Relaxed structures: Fd-3m Ag2MoO4(110) on C2/c Y2GeO5(20-1)

2 cells of Ag2MoO4(110) on 2 of Y2GeO5(20-1), with [1-10] along [010]; the film is strained by +4.1% and −2.1% in the plane and −1.0% along its normal. The learned potential PET-MAD placed the film on the substrate, for up to three pairs of terminations. DFT then relaxed up to 6 Å on each side of the interface, with the rest of the substrate held and the rest of the film rigid, and the same atoms of each slab alone.

The interface (48 Ag, 20 Ge, 24 Mo, 196 O and 40 Y atoms), relaxed in r2SCAN+rVV10:
328
Lattice="6.8037 0 0 0 18.0887 0 0 0 51.2" pbc="T T F"
O 0.301 5.425 6.763
O 3.703 14.469 6.763
O 6.477 1.491 7.486
O 3.075 10.535 7.486
Y 1.761 0.901 7.857
O 1.775 3.167 7.9
O 6.332 7.994 7.855
Y 5.163 9.945 7.857
O 5.177 12.211 7.9
O 2.93 17.039 7.855
Y 6.46 3.691 8.014
Ge 0.658 6.602 7.955
Y 3.058 12.735 8.014
Ge 4.06 15.646 7.955
O 4.326 4.53 8.317
O 0.924 13.574 8.317
O 2.235 7.182 8.53
O 5.637 16.227 8.53
O 3.589 1.698 8.897
O 0.187 10.742 8.897
Ge 3.144 3.412 8.955
Y 4.579 6.673 9.01
Ge 6.546 12.457 8.955
Y 1.177 15.717 9.01
Y 5.419 0.47 9.076
Y 2.018 9.514 9.076
O 6.78 5.779 9.418
O 3.378 14.824 9.418
O 4.217 8.91 9.471
O 0.815 17.954 9.471
O 5.957 2.582 9.984
O 2.555 11.627 9.984
O 2.55 3.971 10.495
O 5.952 13.016 10.495
O 4.052 6.583 11.053
O 0.65 15.627 11.053
Y 1.677 5.991 11.215
Y 5.079 15.036 11.215
O 2.001 8.642 11.349
O 5.403 17.686 11.349
Ge 6.177 2.994 11.646
Ge 2.775 12.038 11.646
Y 4.265 8.83 11.682
Y 0.863 17.874 11.682
O 2.874 0.806 11.85
O 6.276 9.851 11.85
O 0.079 4.545 12.023
O 3.481 13.589 12.023
O 0.011 7.137 12.301
O 3.413 16.181 12.301
O 0.49 1.869 12.359
O 3.892 10.913 12.359
Y 2.511 2.922 12.519
Ge 0.647 8.757 12.509
Y 5.913 11.966 12.519
Ge 4.049 17.801 12.509
O 4.769 3.102 12.715
O 1.368 12.147 12.715
Y 5.051 5.701 12.838
Y 1.649 14.745 12.838
O 2.731 5.162 13.057
O 6.133 14.207 13.057
O 4.457 7.795 13.642
O 1.055 16.839 13.642
O 4.457 0.207 14.12
O 1.055 9.251 14.12
O 2.731 2.84 14.704
O 6.133 11.884 14.704
Y 5.051 2.301 14.924
Y 1.649 11.345 14.924
O 4.769 4.9 15.046
O 1.368 13.944 15.046
Y 2.511 5.08 15.243
Y 5.913 14.124 15.243
Ge 4.049 8.29 15.252
Ge 0.647 17.334 15.252
O 0.49 6.133 15.403
O 3.892 15.177 15.403
O 0.011 0.865 15.46
O 3.413 9.909 15.46
O 6.792 3.41 15.934
O 3.39 12.454 15.934
O 2.912 7.186 15.992
O 6.314 16.23 15.992
Ge 6.157 5.029 16.142
Ge 2.755 14.074 16.142
Y 0.891 8.239 16.151
Y 4.293 17.283 16.151
O 5.436 8.419 16.348
O 2.034 17.464 16.348
Y 1.752 1.973 16.471
Y 5.154 11.018 16.471
O 4.072 1.435 16.69
O 0.671 10.479 16.69
O 2.347 4.068 17.274
O 5.749 13.112 17.274
O 5.749 5.524 17.753
O 2.347 14.568 17.753
O 0.671 8.157 18.337
O 4.072 17.201 18.337
Y 5.154 7.618 18.556
Y 1.752 16.663 18.556
O 2.034 1.172 18.679
O 5.436 10.217 18.679
Y 4.293 1.353 18.876
Ge 2.755 4.562 18.885
Y 0.891 10.397 18.876
Ge 6.157 13.607 18.885
O 6.314 2.406 19.035
O 2.912 11.45 19.035
O 3.376 6.183 19.081
O 6.792 15.227 19.073
O 3.335 8.768 19.4
O 6.724 17.816 19.365
O 3.929 3.462 19.547
O 0.532 12.518 19.553
Ge 0.626 1.287 19.727
Y 5.938 4.495 19.708
Y 2.538 13.523 19.736
Ge 4.028 10.326 19.758
O 1.397 4.647 20.029
O 4.818 13.722 20.072
Y 5.122 16.374 20.127
Y 1.693 7.314 20.16
O 6.155 6.738 20.307
O 2.753 15.764 20.34
O 4.219 0.245 20.905
O 0.975 9.391 20.911
O 0.858 1.71 21.382
O 4.266 10.755 21.428
O 6.044 4.405 21.888
O 3.631 7.599 22.025
O 2.67 13.435 21.974
O 6.774 16.752 21.988
Y 1.481 3.873 22.261
Y 4.826 12.839 22.315
O 1.181 6.423 22.445
Y 5.74 6.609 22.404
Ge 0.367 9.937 22.437
Y 2.338 15.669 22.4
Ge 3.69 0.815 22.463
O 3.189 2.487 22.466
O 6.669 11.631 22.494
O 4.617 15.178 22.9
O 6.015 8.788 23.075
O 3.37 5.053 23.162
O 2.514 17.793 23.168
Y 0.379 0.618 23.256
Ge 2.722 6.676 23.251
O 0.583 14.53 23.348
Y 3.876 9.545 23.379
Ge 6.185 15.818 23.386
O 5.077 1.081 23.489
Y 4.985 3.407 23.506
O 1.691 10.162 23.59
Y 1.598 12.523 23.692
O 0.402 2.769 23.894
O 3.812 11.806 24.02
O 5.984 5.394 24.516
O 3.051 7.703 24.605
O 6.497 16.932 24.703
O 6.708 12.675 25.308
O 4.753 10.06 25.43
O 3.948 3.35 25.514
Ag 0.208 10.162 25.534
O 2.581 12.959 25.787
Ag 1.052 2.31 25.87
Mo 3.595 11.495 26.082
Mo 6.32 5.324 26.281
Ag 1.931 8.09 26.524
Ag 1.562 17.298 26.468
O 1.125 5.925 26.636
O 2.279 10.417 26.617
O 1.251 15.048 26.638
Ag 5.144 16.958 26.568
Mo 0.074 13.733 26.746
Ag 5.188 8.508 26.828
O 2.669 1.22 26.851
O 5.451 1.213 26.937
Mo 4.077 2.34 26.944
O 5.344 14.583 26.946
O 6.22 3.701 27.013
O 5.091 6.298 27.078
O 4.561 11.943 27.473
Ag 3.292 14.627 27.967
Ag 3.167 5.793 28.165
O 0.446 12.731 28.194
O 3.74 3.374 28.376
Ag 0.18 10.435 28.362
O 3.621 17.073 28.429
Ag 0.285 1.363 28.478
O 0.16 8.1 28.485
O 3.438 8.241 28.479
O 0.061 17.038 28.461
Ag 5.038 12.693 29.628
Mo 3.545 0.067 29.821
O 2.057 1.089 29.807
O 4.967 1.11 29.846
Ag 1.842 3.494 29.832
O 1.547 5.866 29.828
O 1.713 15.075 29.786
Ag 5.5 3.558 29.853
O 5.464 5.996 29.904
Mo 0.132 6.969 29.859
Mo 3.548 9.264 29.911
O 5.046 10.221 29.887
Ag 2.022 12.718 29.878
O 5.57 14.915 29.95
Mo 0.174 15.981 29.868
O 2.12 10.323 29.961
O 0.171 7.957 31.332
O 3.572 8.191 31.339
O 0.171 17.001 31.332
O 3.572 17.235 31.339
Ag 0.173 1.286 31.472
Ag 3.575 5.807 31.474
Ag 0.173 10.33 31.472
Ag 3.575 14.852 31.474
O 3.572 3.428 31.609
O 0.172 3.656 31.613
O 3.572 12.473 31.609
O 0.172 12.7 31.613
O 2.09 1.458 33.093
O 5.059 1.463 33.093
Mo 3.573 2.437 33.09
Mo 0.171 4.656 33.089
O 1.654 5.633 33.085
O 5.494 5.637 33.085
Ag 1.873 8.066 33.089
Ag 5.273 8.072 33.09
O 2.09 10.502 33.093
O 5.059 10.507 33.093
Mo 3.573 11.481 33.09
Mo 0.171 13.7 33.089
O 1.654 14.677 33.085
O 5.494 14.681 33.085
Ag 1.873 17.111 33.089
Ag 5.273 17.116 33.09
O 3.573 3.434 34.566
O 0.171 3.669 34.573
O 3.573 12.479 34.566
O 0.171 12.713 34.573
Ag 0.173 1.285 34.707
Ag 3.574 5.808 34.706
Ag 0.173 10.33 34.707
Ag 3.574 14.852 34.706
O 0.17 7.95 34.843
O 3.574 8.178 34.847
O 0.17 16.995 34.843
O 3.574 17.222 34.847
Mo 3.573 0.134 36.322
O 2.092 1.115 36.319
O 5.056 1.11 36.319
Ag 1.871 3.55 36.324
Ag 5.275 3.544 36.323
O 1.657 5.985 36.327
O 5.492 5.98 36.327
Mo 0.171 6.959 36.324
Mo 3.573 9.178 36.322
O 2.092 10.159 36.319
O 5.056 10.155 36.319
Ag 1.871 12.594 36.324
Ag 5.275 12.589 36.323
O 1.657 15.029 36.327
O 5.492 15.024 36.327
Mo 0.171 16.003 36.324
O 0.171 7.957 37.8
O 3.572 8.191 37.806
O 0.171 17.001 37.8
O 3.572 17.235 37.806
Ag 0.173 1.286 37.94
Ag 3.575 5.807 37.941
Ag 0.173 10.33 37.94
Ag 3.575 14.852 37.941
O 3.572 3.428 38.077
O 0.172 3.656 38.081
O 3.572 12.473 38.077
O 0.172 12.7 38.081
Mo 3.58 2.432 39.544
Mo 0.174 4.691 39.532
O 1.638 5.702 39.505
O 5.513 5.699 39.51
Mo 3.58 11.476 39.544
Mo 0.174 13.735 39.532
O 1.638 14.747 39.505
O 5.513 14.744 39.51
O 2.12 1.421 39.589
O 5.045 1.43 39.576
Ag 1.747 8.109 39.647
Ag 5.404 8.111 39.647
O 2.12 10.465 39.589
O 5.045 10.474 39.576
Ag 1.747 17.153 39.647
Ag 5.404 17.155 39.647
O 3.585 3.534 40.94
O 3.585 12.579 40.94
O 0.179 3.67 40.97
Ag 3.572 5.84 40.983
O 0.179 12.714 40.97
Ag 3.572 14.884 40.983
Ag 0.186 0.948 41.265
O 3.587 8.109 41.309
Ag 0.186 9.992 41.265
O 3.587 17.154 41.309
O 0.171 7.418 41.606
O 0.171 16.462 41.606
O 5.052 1.235 42.644
O 5.052 10.279 42.644
Mo 3.596 0.2 42.714
O 2.125 1.213 42.675
Mo 3.596 9.245 42.714
O 2.125 10.258 42.675
Ag 1.871 3.359 42.772
Ag 5.287 3.388 42.773
Ag 1.871 12.403 42.772
Ag 5.287 12.432 42.773
Mo 0.201 6.566 43.169
Mo 0.201 15.61 43.169
O 1.626 5.447 43.312
O 1.626 14.492 43.312
O 5.588 5.452 43.385
O 5.588 14.497 43.385
Ag 3.597 5.999 43.829
Ag 3.597 15.043 43.829
O 3.624 8.29 44.155
O 3.624 17.335 44.155
O 0.237 7.729 44.396
O 0.237 16.773 44.396

The strained slab of Fd-3m Ag2MoO4(110) alone (48 Ag, 24 Mo and 96 O atoms), relaxed in r2SCAN+rVV10:
168
Lattice="6.8037 0 0 0 18.0887 0 0 0 33.6" pbc="T T F"
O 4.036 3.206 7.111
O 4.057 12.249 7.128
O 0.497 3.63 7.449
O 0.516 12.682 7.446
O 2.526 0.855 7.792
Ag 0.467 1.218 7.794
O 2.543 9.898 7.8
Ag 0.484 10.271 7.795
Mo 3.799 2.045 8.315
Mo 3.818 11.083 8.327
O 5.3 1.022 8.504
O 5.319 10.057 8.511
O 5.674 5.684 8.697
Ag 2.003 7.928 8.746
O 5.7 14.743 8.694
Ag 2.002 16.975 8.747
Mo 0.339 4.67 8.817
Ag 5.367 7.838 8.811
Mo 0.358 13.72 8.815
Ag 5.377 16.894 8.802
O 1.784 5.722 8.97
O 1.81 14.764 8.974
O 3.429 2.895 9.832
O 3.45 11.927 9.848
Ag 3.754 5.47 10.202
Ag 3.774 14.526 10.204
O 0.172 3.6 10.263
O 0.181 12.65 10.258
O 3.633 8.204 10.534
O 3.637 17.247 10.533
Ag 0.23 1.321 10.586
O 0.319 8.04 10.568
Ag 0.234 10.368 10.588
O 0.321 17.083 10.569
Ag 2.102 3.603 11.82
Ag 2.111 12.651 11.814
Ag 5.226 3.607 11.932
O 5.539 5.979 11.866
Ag 5.231 12.646 11.928
O 5.536 15.023 11.865
Mo 3.616 0.171 11.984
O 2.146 1.169 12.02
O 5.065 1.201 12.014
O 1.671 5.919 12.011
Mo 0.232 6.946 11.97
Mo 3.615 9.216 11.985
O 2.147 10.216 12.024
O 5.068 10.242 12.015
O 1.667 14.961 12.014
Mo 0.23 15.989 11.972
O 0.213 7.954 13.434
O 3.615 8.188 13.441
O 0.213 16.998 13.434
O 3.615 17.233 13.441
Ag 0.215 1.283 13.574
Ag 3.617 5.805 13.575
Ag 0.215 10.327 13.574
Ag 3.617 14.849 13.575
O 3.614 3.426 13.711
O 0.214 3.653 13.715
O 3.614 12.47 13.711
O 0.214 12.697 13.715
O 2.132 1.455 15.195
O 5.101 1.46 15.195
Mo 3.615 2.434 15.192
Mo 0.213 4.653 15.19
O 1.696 5.63 15.187
O 5.537 5.634 15.186
Ag 1.915 8.064 15.191
Ag 5.315 8.069 15.192
O 2.132 10.5 15.195
O 5.101 10.505 15.195
Mo 3.615 11.478 15.192
Mo 0.213 13.698 15.19
O 1.696 14.674 15.187
O 5.537 14.678 15.186
Ag 1.915 17.108 15.191
Ag 5.315 17.113 15.192
O 3.615 3.432 16.668
O 0.213 3.666 16.674
O 3.615 12.476 16.668
O 0.213 12.711 16.674
Ag 0.215 1.283 16.809
Ag 3.617 5.805 16.808
Ag 0.215 10.327 16.809
Ag 3.617 14.85 16.808
O 0.213 7.948 16.945
O 3.616 8.175 16.949
O 0.213 16.992 16.945
O 3.616 17.22 16.949
Mo 3.615 0.131 18.424
O 2.135 1.112 18.42
O 5.098 1.108 18.421
Ag 1.913 3.547 18.426
Ag 5.317 3.542 18.425
O 1.699 5.982 18.428
O 5.534 5.977 18.428
Mo 0.213 6.956 18.426
Mo 3.615 9.176 18.424
O 2.135 10.156 18.42
O 5.098 10.152 18.421
Ag 1.913 12.591 18.426
Ag 5.317 12.586 18.425
O 1.699 15.027 18.428
O 5.534 15.022 18.428
Mo 0.213 16 18.426
O 0.213 7.954 19.901
O 3.615 8.188 19.908
O 0.213 16.998 19.901
O 3.615 17.233 19.908
Ag 0.215 1.283 20.041
Ag 3.617 5.805 20.043
Ag 0.215 10.327 20.041
Ag 3.617 14.849 20.043
O 3.614 3.426 20.178
O 0.214 3.653 20.182
O 3.614 12.47 20.178
O 0.214 12.697 20.182
Mo 3.622 2.429 21.646
Mo 0.217 4.688 21.633
O 1.681 5.7 21.607
O 5.555 5.697 21.611
Mo 3.622 11.473 21.646
Mo 0.217 13.732 21.633
O 1.681 14.744 21.607
O 5.555 14.741 21.611
O 2.162 1.418 21.691
O 5.087 1.427 21.677
Ag 1.789 8.106 21.749
Ag 5.446 8.108 21.748
O 2.162 10.462 21.691
O 5.087 10.471 21.677
Ag 1.789 17.15 21.749
Ag 5.446 17.152 21.748
O 3.627 3.532 23.042
O 3.627 12.576 23.042
O 0.221 3.667 23.072
Ag 3.614 5.837 23.085
O 0.221 12.712 23.072
Ag 3.614 14.882 23.085
Ag 0.229 0.945 23.367
O 3.63 8.107 23.411
Ag 0.229 9.989 23.367
O 3.63 17.151 23.411
O 0.213 7.415 23.707
O 0.213 16.459 23.707
O 5.094 1.232 24.746
O 5.094 10.276 24.746
Mo 3.639 0.197 24.816
O 2.167 1.211 24.777
Mo 3.639 9.242 24.816
O 2.167 10.255 24.777
Ag 1.913 3.356 24.873
Ag 5.329 3.385 24.874
Ag 1.913 12.4 24.873
Ag 5.329 12.429 24.874
Mo 0.243 6.563 25.271
Mo 0.243 15.608 25.271
O 1.668 5.444 25.413
O 1.668 14.489 25.413
O 5.63 5.45 25.487
O 5.63 14.494 25.487
Ag 3.639 5.997 25.931
Ag 3.639 15.041 25.931
O 3.666 8.288 26.257
O 3.666 17.332 26.257
O 0.28 7.726 26.497
O 0.28 16.771 26.497
